Relaxed structures from a DFT study of these cases:
- an inhibitor layer of chlorotrimethylsilane (bound by SiMe3Cl → SiC3H8Cl* + ½ H2) on bare Ru(0001)
- a full inhibitor layer of chlorotrimethylsilane (bound by SiMe3Cl → SiC3H8Cl* + ½ H2) on bare Ru(0001)

They can include metastable forms and reference structures, such as a clean host or a free molecule. Learned potentials proposed many of the starting structures, and made any amorphous part.

A slab (C3ClH8Ru100Si), relaxed in r2SCAN+rVV10 with the first 50 atoms held:
113
Lattice="13.485 0 0 -6.7425 11.6784 0 0 0 25" pbc="T T F"
Ru 0 1.557 6
Ru 2.697 1.557 6
Ru 5.394 1.557 6
Ru 8.091 1.557 6
Ru 10.788 1.557 6
Ru -1.349 3.893 6
Ru 1.348 3.893 6
Ru 4.045 3.893 6
Ru 6.742 3.893 6
Ru 9.439 3.893 6
Ru -2.697 6.229 6
Ru 0 6.229 6
Ru 2.697 6.229 6
Ru 5.394 6.229 6
Ru 8.091 6.229 6
Ru -4.046 8.564 6
Ru -1.349 8.564 6
Ru 1.348 8.564 6
Ru 4.045 8.564 6
Ru 6.742 8.564 6
Ru -5.394 10.9 6
Ru -2.697 10.9 6
Ru 0 10.9 6
Ru 2.697 10.9 6
Ru 5.394 10.9 6
Ru 1.348 0.779 8.126
Ru 4.045 0.779 8.126
Ru 6.742 0.779 8.126
Ru 9.439 0.779 8.126
Ru 12.136 0.779 8.126
Ru 0 3.114 8.126
Ru 2.697 3.114 8.126
Ru 5.394 3.114 8.126
Ru 8.091 3.114 8.126
Ru 10.788 3.114 8.126
Ru -1.349 5.45 8.126
Ru 1.348 5.45 8.126
Ru 4.045 5.45 8.126
Ru 6.742 5.45 8.126
Ru 9.439 5.45 8.126
Ru -2.697 7.786 8.126
Ru 0 7.786 8.126
Ru 2.697 7.786 8.126
Ru 5.394 7.786 8.126
Ru 8.091 7.786 8.126
Ru -4.046 10.121 8.126
Ru -1.349 10.121 8.126
Ru 1.348 10.121 8.126
Ru 4.045 10.121 8.126
Ru 6.742 10.121 8.126
Ru 0 1.551 10.242
Ru 2.703 1.565 10.249
Ru 5.392 1.555 10.247
Ru -1.349 3.892 10.246
Ru 9.435 3.882 10.246
Ru -2.692 6.224 10.239
Ru 2.697 6.232 10.246
Ru 8.082 6.228 10.245
Ru -4.048 8.572 10.25
Ru 5.394 10.915 10.201
Ru 8.081 1.561 10.255
Ru 10.792 1.553 10.253
Ru 1.349 3.893 10.251
Ru 4.039 3.892 10.256
Ru 6.74 3.893 10.257
Ru -0.002 6.226 10.251
Ru 5.404 6.226 10.262
Ru -1.341 8.569 10.252
Ru 1.348 8.56 10.253
Ru 4.047 8.565 10.269
Ru 6.748 8.571 10.281
Ru -5.395 10.888 10.257
Ru -2.697 10.898 10.259
Ru -0.009 10.9 10.259
Ru 2.686 10.899 10.256
Ru 1.392 0.794 12.297
Ru 4.032 0.77 12.304
Ru 6.743 0.776 12.306
Ru 9.39 0.804 12.296
Ru -0.008 3.101 12.302
Ru 2.684 3.113 12.304
Ru 5.395 3.115 12.301
Ru 8.094 3.106 12.301
Ru 10.798 3.092 12.299
Ru -1.308 5.422 12.293
Ru 1.355 5.448 12.304
Ru 4.037 5.421 12.294
Ru 6.709 5.4 12.305
Ru 9.449 5.426 12.3
Ru -2.672 7.78 12.307
Ru 0.017 7.782 12.3
Ru 2.66 7.781 12.295
Ru -1.35 10.128 12.305
Ru 1.326 10.118 12.302
Ru 4.004 10.139 12.319
Ru -4.04 10.167 12.311
Ru 12.123 0.848 12.377
Ru 5.362 7.742 12.369
Ru 8.144 7.749 12.447
Ru 6.729 10.175 12.415
C 5.383 11.015 13.764
H 4.39 10.404 14.073
Cl -3.911 6.891 14.241
H 4.636 7.354 14.28
Si 6.926 8.776 14.255
H 5.62 11.393 14.766
C 5.422 7.817 14.934
H 5.809 6.98 15.521
H 4.853 8.494 15.579
H -4.667 9.716 15.568
C 7.842 9.292 15.808
H 7.258 10.056 16.331
H 7.978 8.448 16.488

A slab (C6Cl2H16Ru100Si2), relaxed in r2SCAN+rVV10 with the first 50 atoms held:
126
Lattice="13.485 0 0 -6.7425 11.6784 0 0 0 25" pbc="T T F"
Ru 0 1.557 6
Ru 2.697 1.557 6
Ru 5.394 1.557 6
Ru 8.091 1.557 6
Ru 10.788 1.557 6
Ru -1.349 3.893 6
Ru 1.348 3.893 6
Ru 4.045 3.893 6
Ru 6.742 3.893 6
Ru 9.439 3.893 6
Ru -2.697 6.229 6
Ru 0 6.229 6
Ru 2.697 6.229 6
Ru 5.394 6.229 6
Ru 8.091 6.229 6
Ru -4.046 8.564 6
Ru -1.349 8.564 6
Ru 1.348 8.564 6
Ru 4.045 8.564 6
Ru 6.742 8.564 6
Ru -5.394 10.9 6
Ru -2.697 10.9 6
Ru 0 10.9 6
Ru 2.697 10.9 6
Ru 5.394 10.9 6
Ru 1.348 0.779 8.126
Ru 4.045 0.779 8.126
Ru 6.742 0.779 8.126
Ru 9.439 0.779 8.126
Ru 12.136 0.779 8.126
Ru 0 3.114 8.126
Ru 2.697 3.114 8.126
Ru 5.394 3.114 8.126
Ru 8.091 3.114 8.126
Ru 10.788 3.114 8.126
Ru -1.349 5.45 8.126
Ru 1.348 5.45 8.126
Ru 4.045 5.45 8.126
Ru 6.742 5.45 8.126
Ru 9.439 5.45 8.126
Ru -2.697 7.786 8.126
Ru 0 7.786 8.126
Ru 2.697 7.786 8.126
Ru 5.394 7.786 8.126
Ru 8.091 7.786 8.126
Ru -4.046 10.121 8.126
Ru -1.349 10.121 8.126
Ru 1.348 10.121 8.126
Ru 4.045 10.121 8.126
Ru 6.742 10.121 8.126
Ru 0.002 1.566 10.248
Ru 5.397 1.551 10.242
Ru 1.35 3.893 10.247
Ru 4.039 3.893 10.248
Ru 6.75 3.889 10.24
Ru 9.447 3.883 10.242
Ru -2.685 6.229 10.239
Ru 5.394 6.218 10.2
Ru 8.083 6.222 10.245
Ru -4.032 8.574 10.249
Ru 0.002 10.913 10.195
Ru 5.401 10.902 10.235
Ru 2.692 1.565 10.254
Ru 8.086 1.551 10.262
Ru 10.799 1.573 10.254
Ru -1.346 3.9 10.252
Ru -0.012 6.232 10.267
Ru 2.703 6.233 10.256
Ru -1.352 8.57 10.269
Ru 1.344 8.565 10.266
Ru 4.052 8.56 10.26
Ru 6.734 8.566 10.276
Ru -5.396 10.897 10.27
Ru -2.696 10.893 10.258
Ru 2.706 10.894 10.271
Ru 1.4 0.793 12.293
Ru 4.006 0.804 12.296
Ru 9.446 0.827 12.283
Ru 12.142 0.807 12.31
Ru 0.008 3.135 12.298
Ru 2.701 3.111 12.3
Ru 5.409 3.06 12.287
Ru 8.093 3.1 12.295
Ru 10.783 3.119 12.298
Ru -1.307 5.417 12.307
Ru 1.353 5.448 12.294
Ru 4.027 5.433 12.33
Ru 6.727 5.422 12.31
Ru 9.442 5.431 12.288
Ru 0.029 7.732 12.335
Ru 2.673 7.8 12.3
Ru 8.112 7.792 12.294
Ru 1.379 10.125 12.325
Ru 4.066 10.122 12.327
Ru 6.744 10.136 12.331
Ru -4.042 10.164 12.313
Ru 6.754 0.85 12.38
Ru 5.381 7.769 12.418
Ru -1.331 10.168 12.402
Ru -2.727 7.77 12.458
C 0.008 11.007 13.761
C 5.39 6.21 13.948
H 0.979 10.358 14.075
H 4.483 5.593 14.268
H 6.322 5.67 14.303
Cl 9.376 6.861 14.255
Si -1.731 8.955 14.331
Cl 5.368 11.105 14.286
H 0.425 7.602 14.665
Si 5.191 7.925 14.747
H -0.214 11.395 14.763
H 2.774 7.486 15.113
H -3.794 10.04 15.25
C -0.383 8.033 15.28
H 7.464 8.735 15.408
C 3.548 8.061 15.632
H 3.219 9.103 15.673
C -2.862 9.649 15.665
H -0.839 7.198 15.82
C 6.557 8.422 15.924
H 0.096 8.702 16.005
H -2.352 10.482 16.162
H -3.099 8.898 16.423
H 6.802 7.575 16.573
H 6.218 9.244 16.557
H 3.631 7.686 16.657

A slab (C6Cl2H16Ru100Si2), relaxed in r2SCAN+rVV10 with the first 50 atoms held:
126
Lattice="13.485 0 0 -6.7425 11.6784 0 0 0 25" pbc="T T F"
Ru 0 1.557 6
Ru 2.697 1.557 6
Ru 5.394 1.557 6
Ru 8.091 1.557 6
Ru 10.788 1.557 6
Ru -1.349 3.893 6
Ru 1.348 3.893 6
Ru 4.045 3.893 6
Ru 6.742 3.893 6
Ru 9.439 3.893 6
Ru -2.697 6.229 6
Ru 0 6.229 6
Ru 2.697 6.229 6
Ru 5.394 6.229 6
Ru 8.091 6.229 6
Ru -4.046 8.564 6
Ru -1.349 8.564 6
Ru 1.348 8.564 6
Ru 4.045 8.564 6
Ru 6.742 8.564 6
Ru -5.394 10.9 6
Ru -2.697 10.9 6
Ru 0 10.9 6
Ru 2.697 10.9 6
Ru 5.394 10.9 6
Ru 1.348 0.779 8.126
Ru 4.045 0.779 8.126
Ru 6.742 0.779 8.126
Ru 9.439 0.779 8.126
Ru 12.136 0.779 8.126
Ru 0 3.114 8.126
Ru 2.697 3.114 8.126
Ru 5.394 3.114 8.126
Ru 8.091 3.114 8.126
Ru 10.788 3.114 8.126
Ru -1.349 5.45 8.126
Ru 1.348 5.45 8.126
Ru 4.045 5.45 8.126
Ru 6.742 5.45 8.126
Ru 9.439 5.45 8.126
Ru -2.697 7.786 8.126
Ru 0 7.786 8.126
Ru 2.697 7.786 8.126
Ru 5.394 7.786 8.126
Ru 8.091 7.786 8.126
Ru -4.046 10.121 8.126
Ru -1.349 10.121 8.126
Ru 1.348 10.121 8.126
Ru 4.045 10.121 8.126
Ru 6.742 10.121 8.126
Ru -0.007 1.556 10.22
Ru 2.701 1.558 10.247
Ru 10.791 1.557 10.242
Ru 6.741 3.896 10.245
Ru 0.003 6.227 10.246
Ru 8.082 6.222 10.249
Ru -4.048 8.56 10.228
Ru 4.048 8.561 10.246
Ru 0.011 10.905 10.198
Ru 5.398 1.549 10.263
Ru 8.088 1.562 10.251
Ru -1.345 3.896 10.259
Ru 1.347 3.894 10.257
Ru 4.044 3.894 10.254
Ru 9.437 3.895 10.256
Ru -2.692 6.229 10.262
Ru 2.695 6.226 10.257
Ru 5.39 6.228 10.255
Ru -1.344 8.57 10.266
Ru 1.343 8.568 10.262
Ru 6.734 8.555 10.26
Ru -5.39 10.895 10.283
Ru -2.692 10.892 10.26
Ru 2.702 10.892 10.251
Ru 5.392 10.904 10.257
Ru 1.363 0.799 12.313
Ru 4.015 0.803 12.298
Ru 6.753 0.803 12.334
Ru 9.483 0.802 12.284
Ru 12.145 0.797 12.341
Ru -0.011 3.114 12.331
Ru 2.741 3.129 12.297
Ru 5.39 3.112 12.301
Ru 8.092 3.113 12.3
Ru 10.753 3.135 12.297
Ru -1.34 5.447 12.302
Ru 4.033 5.445 12.307
Ru 6.733 5.432 12.299
Ru 9.448 5.401 12.291
Ru 1.354 5.459 12.306
Ru 0.008 7.732 12.306
Ru -2.695 7.776 12.325
Ru 2.705 7.781 12.3
Ru 5.371 7.754 12.296
Ru 8.072 7.757 12.306
Ru -4.026 10.105 12.324
Ru 1.382 10.111 12.338
Ru 4.02 10.12 12.29
Ru 6.703 10.114 12.331
Ru -1.337 10.13 12.412
C 0.028 10.916 13.937
C -0.07 1.443 14.002
H 1.027 1.111 14.187
H 6.807 0.326 14.279
H -0.072 2.521 14.35
Cl -4.171 8.39 14.274
H 0.989 10.401 14.277
Si -1.445 10.034 14.747
Cl 6.44 10.117 14.903
H 3.528 11.666 15
H 4.17 0.494 15.288
H -0.055 8.052 15.262
Si 12.67 0.454 15.403
H 10.525 1.611 15.638
C 10.847 0.569 15.725
C -0.901 8.551 15.745
H -1.705 7.818 15.836
C -2.507 11.189 15.765
H -3.521 10.794 15.858
H 10.621 0.215 16.734
H 1.211 0.705 16.808
H -0.601 8.855 16.753
H -2.093 11.31 16.771
C 0.134 0.754 16.976
H -0.104 1.747 17.368
H 13.355 0.02 17.741

A slab (C9Cl3H24Ru100Si3), relaxed in r2SCAN+rVV10 with the first 50 atoms held:
139
Lattice="13.485 0 0 -6.7425 11.6784 0 0 0 25" pbc="T T F"
Ru 0 1.557 6
Ru 2.697 1.557 6
Ru 5.394 1.557 6
Ru 8.091 1.557 6
Ru 10.788 1.557 6
Ru -1.349 3.893 6
Ru 1.348 3.893 6
Ru 4.045 3.893 6
Ru 6.742 3.893 6
Ru 9.439 3.893 6
Ru -2.697 6.229 6
Ru 0 6.229 6
Ru 2.697 6.229 6
Ru 5.394 6.229 6
Ru 8.091 6.229 6
Ru -4.046 8.564 6
Ru -1.349 8.564 6
Ru 1.348 8.564 6
Ru 4.045 8.564 6
Ru 6.742 8.564 6
Ru -5.394 10.9 6
Ru -2.697 10.9 6
Ru 0 10.9 6
Ru 2.697 10.9 6
Ru 5.394 10.9 6
Ru 1.348 0.779 8.126
Ru 4.045 0.779 8.126
Ru 6.742 0.779 8.126
Ru 9.439 0.779 8.126
Ru 12.136 0.779 8.126
Ru 0 3.114 8.126
Ru 2.697 3.114 8.126
Ru 5.394 3.114 8.126
Ru 8.091 3.114 8.126
Ru 10.788 3.114 8.126
Ru -1.349 5.45 8.126
Ru 1.348 5.45 8.126
Ru 4.045 5.45 8.126
Ru 6.742 5.45 8.126
Ru 9.439 5.45 8.126
Ru -2.697 7.786 8.126
Ru 0 7.786 8.126
Ru 2.697 7.786 8.126
Ru 5.394 7.786 8.126
Ru 8.091 7.786 8.126
Ru -4.046 10.121 8.126
Ru -1.349 10.121 8.126
Ru 1.348 10.121 8.126
Ru 4.045 10.121 8.126
Ru 6.742 10.121 8.126
Ru 5.396 1.543 10.247
Ru -0.001 1.566 10.246
Ru 2.694 1.57 10.234
Ru 10.784 1.564 10.234
Ru 6.74 3.902 10.243
Ru 5.407 6.228 10.202
Ru 8.084 6.234 10.241
Ru -5.394 10.911 10.243
Ru -0.006 10.905 10.199
Ru 8.087 1.546 10.257
Ru -1.345 3.9 10.256
Ru 1.349 3.892 10.254
Ru 4.04 3.894 10.261
Ru 9.439 3.897 10.257
Ru -2.689 6.225 10.256
Ru -0.003 6.223 10.252
Ru 2.698 6.231 10.26
Ru 6.727 8.548 10.286
Ru -4.037 8.573 10.25
Ru -1.346 8.576 10.271
Ru 1.343 8.564 10.258
Ru 4.059 8.553 10.27
Ru -2.683 10.893 10.26
Ru 2.7 10.892 10.265
Ru 5.394 10.889 10.26
Ru 1.363 0.753 12.31
Ru 4.038 0.817 12.283
Ru 9.451 0.819 12.281
Ru 12.117 0.792 12.262
Ru 0.011 3.107 12.338
Ru 2.722 3.1 12.294
Ru 5.401 3.054 12.294
Ru 8.077 3.111 12.306
Ru 10.744 3.134 12.286
Ru -1.34 5.439 12.295
Ru 4.027 5.422 12.325
Ru 9.42 5.415 12.288
Ru 1.351 5.462 12.296
Ru 0.026 7.721 12.31
Ru -2.724 7.752 12.337
Ru 2.644 7.779 12.304
Ru 8.103 7.789 12.289
Ru -4.067 10.145 12.303
Ru 1.358 10.119 12.311
Ru 4.04 10.143 12.344
Ru 6.785 10.136 12.31
Ru 6.745 0.842 12.376
Ru 6.795 5.403 12.365
Ru 5.389 7.789 12.513
Ru -1.361 10.107 12.489
C 5.473 6.114 13.754
C 0.029 11.005 13.757
H 4.419 5.566 14.054
H 1.013 10.355 14.053
C -5.533 11.325 14.15
H 7.052 10.68 14.343
H -4.653 10.734 14.489
Si -1.742 9.247 14.63
Cl -3.373 7.653 14.747
Si 4.856 8.471 14.683
Cl -0.443 2.453 14.771
H 5.92 6.03 14.752
Cl 4.167 10.631 14.801
H -0.149 11.41 14.762
H 3.231 2.125 14.943
H 2.457 7.734 14.924
H -0.06 7.389 14.952
Si 1.04 1.013 15.415
C -0.434 8.239 15.535
H -2.585 11.44 15.474
C 3.352 7.747 15.558
H 7.116 9.038 15.657
C 2.564 2.004 15.802
H 0.419 8.873 15.788
H 3.544 6.715 15.861
C -2.409 10.461 15.921
C 6.211 8.534 15.993
H 2.266 3 16.139
H 6.496 7.515 16.268
H -3.337 10.106 16.376
H -0.857 7.843 16.463
H 3.118 8.333 16.451
H 3.122 1.525 16.611
H -1.673 10.579 16.723
H 6.014 11.659 16.806
H 5.843 9.032 16.893
C 0.259 0.405 16.992
H -5.857 11.305 17.437
H 0.159 1.218 17.715

A slab (C12Cl4H32Ru100Si4), relaxed in r2SCAN+rVV10 with the first 50 atoms held:
152
Lattice="13.485 0 0 -6.7425 11.6784 0 0 0 25" pbc="T T F"
Ru 0 1.557 6
Ru 2.697 1.557 6
Ru 5.394 1.557 6
Ru 8.091 1.557 6
Ru 10.788 1.557 6
Ru -1.349 3.893 6
Ru 1.348 3.893 6
Ru 4.045 3.893 6
Ru 6.742 3.893 6
Ru 9.439 3.893 6
Ru -2.697 6.229 6
Ru 0 6.229 6
Ru 2.697 6.229 6
Ru 5.394 6.229 6
Ru 8.091 6.229 6
Ru -4.046 8.564 6
Ru -1.349 8.564 6
Ru 1.348 8.564 6
Ru 4.045 8.564 6
Ru 6.742 8.564 6
Ru -5.394 10.9 6
Ru -2.697 10.9 6
Ru 0 10.9 6
Ru 2.697 10.9 6
Ru 5.394 10.9 6
Ru 1.348 0.779 8.126
Ru 4.045 0.779 8.126
Ru 6.742 0.779 8.126
Ru 9.439 0.779 8.126
Ru 12.136 0.779 8.126
Ru 0 3.114 8.126
Ru 2.697 3.114 8.126
Ru 5.394 3.114 8.126
Ru 8.091 3.114 8.126
Ru 10.788 3.114 8.126
Ru -1.349 5.45 8.126
Ru 1.348 5.45 8.126
Ru 4.045 5.45 8.126
Ru 6.742 5.45 8.126
Ru 9.439 5.45 8.126
Ru -2.697 7.786 8.126
Ru 0 7.786 8.126
Ru 2.697 7.786 8.126
Ru 5.394 7.786 8.126
Ru 8.091 7.786 8.126
Ru -4.046 10.121 8.126
Ru -1.349 10.121 8.126
Ru 1.348 10.121 8.126
Ru 4.045 10.121 8.126
Ru 6.742 10.121 8.126
Ru 0.001 1.563 10.246
Ru 2.696 1.566 10.233
Ru 8.076 1.559 10.244
Ru 10.791 1.56 10.238
Ru 6.735 3.909 10.227
Ru 5.409 6.227 10.204
Ru 8.074 6.227 10.236
Ru -4.035 8.575 10.243
Ru -5.397 10.904 10.236
Ru -2.698 10.894 10.248
Ru 0.011 10.895 10.205
Ru 5.397 1.546 10.252
Ru -1.345 3.899 10.261
Ru 1.351 3.886 10.261
Ru 4.041 3.881 10.276
Ru 9.428 3.899 10.262
Ru -2.686 6.224 10.255
Ru -0.003 6.221 10.255
Ru 2.699 6.232 10.26
Ru -1.348 8.566 10.254
Ru 1.348 8.563 10.263
Ru 4.057 8.552 10.277
Ru 6.715 8.556 10.284
Ru 2.704 10.89 10.266
Ru 5.388 10.898 10.273
Ru 1.367 0.743 12.316
Ru 6.713 0.723 12.3
Ru 4.035 0.795 12.271
Ru 9.427 0.818 12.279
Ru 12.15 0.801 12.287
Ru 0.028 3.111 12.327
Ru 2.692 3.093 12.296
Ru 5.408 3.063 12.335
Ru 8.115 3.11 12.314
Ru 10.747 3.142 12.292
Ru -1.311 5.443 12.299
Ru 4.028 5.418 12.315
Ru 6.751 5.421 12.334
Ru 1.345 5.457 12.297
Ru 9.422 5.477 12.305
Ru 0.015 7.726 12.304
Ru -2.696 7.766 12.315
Ru 2.645 7.775 12.307
Ru 8.115 7.783 12.288
Ru 1.349 10.108 12.315
Ru 6.767 10.142 12.307
Ru -4.061 10.159 12.306
Ru -1.353 10.109 12.396
Ru 4.025 10.134 12.355
Ru 5.377 7.781 12.52
C 5.47 6.107 13.766
C -0.033 10.776 13.988
C 9.175 2.382 14.058
H 4.427 5.551 14.055
C -5.516 11.183 14.102
H 9.387 1.284 14.254
Cl -4.053 7.052 14.275
H 0.966 10.309 14.276
H 7.079 10.506 14.289
H 6.658 0.134 14.394
H 10.1 2.927 14.387
H -4.625 10.598 14.434
Cl -0.709 2.026 14.701
Si 4.824 8.377 14.708
Si -1.386 9.605 14.667
H 5.91 6.016 14.767
H 3.011 2.161 14.894
Cl 5.835 2.799 14.938
H 0.106 7.59 14.9
H 2.417 7.69 14.949
Cl 4.119 10.515 14.857
Si 0.966 0.827 15.387
Si 7.951 2.788 15.416
H 7.94 5.249 15.501
C -0.635 8.112 15.518
C 3.316 7.646 15.575
H -2.764 11.448 15.592
C 2.345 2.018 15.748
H 7.078 8.934 15.711
H 3.475 6.597 15.834
H -1.418 7.387 15.755
C -2.484 10.449 15.933
H 1.923 2.992 16.009
C 6.169 8.425 16.034
H -3.392 9.87 16.126
C 8.218 4.451 16.187
H 7.853 0.447 16.271
H 6.453 7.404 16.307
H 9.269 4.592 16.452
H 3.111 8.206 16.492
H -0.149 8.417 16.451
H 2.934 1.665 16.599
C 8.009 1.438 16.703
H 6.091 11.318 16.84
H 5.789 8.914 16.934
H -1.945 10.541 16.881
C 0.291 0.166 16.992
H 7.615 4.536 17.095
H 8.999 1.44 17.17
H -5.736 11.145 17.433
H 7.259 1.596 17.481
H 0.128 0.98 17.702

A slab (C12Cl4H32Ru100Si4), relaxed in r2SCAN+rVV10 with the first 50 atoms held:
152
Lattice="13.485 0 0 -6.7425 11.6784 0 0 0 25" pbc="T T F"
Ru 0 1.557 6
Ru 2.697 1.557 6
Ru 5.394 1.557 6
Ru 8.091 1.557 6
Ru 10.788 1.557 6
Ru -1.349 3.893 6
Ru 1.348 3.893 6
Ru 4.045 3.893 6
Ru 6.742 3.893 6
Ru 9.439 3.893 6
Ru -2.697 6.229 6
Ru 0 6.229 6
Ru 2.697 6.229 6
Ru 5.394 6.229 6
Ru 8.091 6.229 6
Ru -4.046 8.564 6
Ru -1.349 8.564 6
Ru 1.348 8.564 6
Ru 4.045 8.564 6
Ru 6.742 8.564 6
Ru -5.394 10.9 6
Ru -2.697 10.9 6
Ru 0 10.9 6
Ru 2.697 10.9 6
Ru 5.394 10.9 6
Ru 1.348 0.779 8.126
Ru 4.045 0.779 8.126
Ru 6.742 0.779 8.126
Ru 9.439 0.779 8.126
Ru 12.136 0.779 8.126
Ru 0 3.114 8.126
Ru 2.697 3.114 8.126
Ru 5.394 3.114 8.126
Ru 8.091 3.114 8.126
Ru 10.788 3.114 8.126
Ru -1.349 5.45 8.126
Ru 1.348 5.45 8.126
Ru 4.045 5.45 8.126
Ru 6.742 5.45 8.126
Ru 9.439 5.45 8.126
Ru -2.697 7.786 8.126
Ru 0 7.786 8.126
Ru 2.697 7.786 8.126
Ru 5.394 7.786 8.126
Ru 8.091 7.786 8.126
Ru -4.046 10.121 8.126
Ru -1.349 10.121 8.126
Ru 1.348 10.121 8.126
Ru 4.045 10.121 8.126
Ru 6.742 10.121 8.126
Ru 5.397 1.551 10.238
Ru 8.081 1.562 10.25
Ru 10.799 1.564 10.239
Ru -1.332 3.889 10.227
Ru 1.353 3.886 10.248
Ru -2.686 6.237 10.242
Ru 5.395 6.219 10.205
Ru 8.077 6.222 10.235
Ru -0.001 10.923 10.203
Ru 0.013 1.558 10.253
Ru 2.691 1.568 10.251
Ru 4.038 3.895 10.255
Ru 6.749 3.887 10.262
Ru 9.431 3.878 10.259
Ru -0.004 6.239 10.272
Ru 2.702 6.237 10.266
Ru -4.031 8.573 10.251
Ru -1.352 8.566 10.266
Ru 1.345 8.563 10.264
Ru 4.048 8.566 10.263
Ru 6.736 8.574 10.254
Ru -5.401 10.902 10.266
Ru -2.701 10.9 10.255
Ru 2.699 10.892 10.264
Ru 5.405 10.89 10.251
Ru 1.377 0.77 12.302
Ru 4.001 0.785 12.283
Ru 6.749 0.782 12.341
Ru 9.472 0.785 12.277
Ru 12.147 0.752 12.298
Ru -0.011 3.127 12.332
Ru 2.689 3.092 12.283
Ru 5.396 3.073 12.33
Ru 10.821 3.132 12.284
Ru -1.327 5.427 12.304
Ru 1.375 5.458 12.337
Ru 4.056 5.462 12.297
Ru 6.712 5.469 12.3
Ru 9.425 5.457 12.256
Ru 0.022 7.758 12.319
Ru 2.664 7.807 12.301
Ru 8.103 7.8 12.289
Ru 1.349 10.114 12.315
Ru 4.05 10.123 12.328
Ru 6.783 10.119 12.302
Ru -4.065 10.166 12.31
Ru 8.108 3.115 12.369
Ru 5.392 7.794 12.377
Ru -1.337 10.163 12.392
Ru -2.73 7.777 12.46
C -0.036 11.007 13.789
C -1.174 3.869 14.034
C 5.38 6.364 13.994
H 0.917 10.356 14.096
H -1.409 4.98 14.222
Cl 10.805 0.092 14.304
H 4.493 5.745 14.316
Cl 9.367 6.874 14.285
Si -1.833 9.039 14.343
H 11.376 3.336 14.359
H 6.315 5.861 14.353
C 8.498 3.223 14.508
H 9.204 2.412 14.729
H 9.007 4.171 14.721
Si 5.107 8.148 14.66
H -0.31 11.365 14.787
Cl 5.202 2.89 14.858
H 0.277 7.711 14.855
H 1.612 1.765 14.957
Cl 1.561 5.077 15.003
H 2.655 7.765 15
H -3.964 10.125 15.133
Si 0.047 3.636 15.426
C -0.552 8.16 15.415
H 7.429 8.586 15.45
H 0.061 1.197 15.573
C 3.467 8.234 15.567
C -3.027 9.796 15.593
C 0.824 1.973 15.687
H 3.183 9.273 15.747
Si 7.162 3.061 15.751
C 6.426 8.842 15.792
H 6.35 9.933 15.812
H -1.044 7.354 15.967
H -2.553 10.682 16.03
H -0.12 8.855 16.144
H 7.647 0.675 16.178
H 7.001 5.49 16.306
H -3.259 9.098 16.404
H 3.547 7.722 16.533
H 1.245 1.907 16.695
C 7.324 1.52 16.787
H 6.288 8.478 16.815
C 6.975 4.55 16.862
H -1.175 5.192 16.93
C -0.703 4.214 17.033
H 6.4 1.253 17.303
H -1.469 3.499 17.348
H 6.041 4.517 17.429
H 8.096 1.689 17.543
H 7.805 4.568 17.575
H 0.046 4.274 17.826
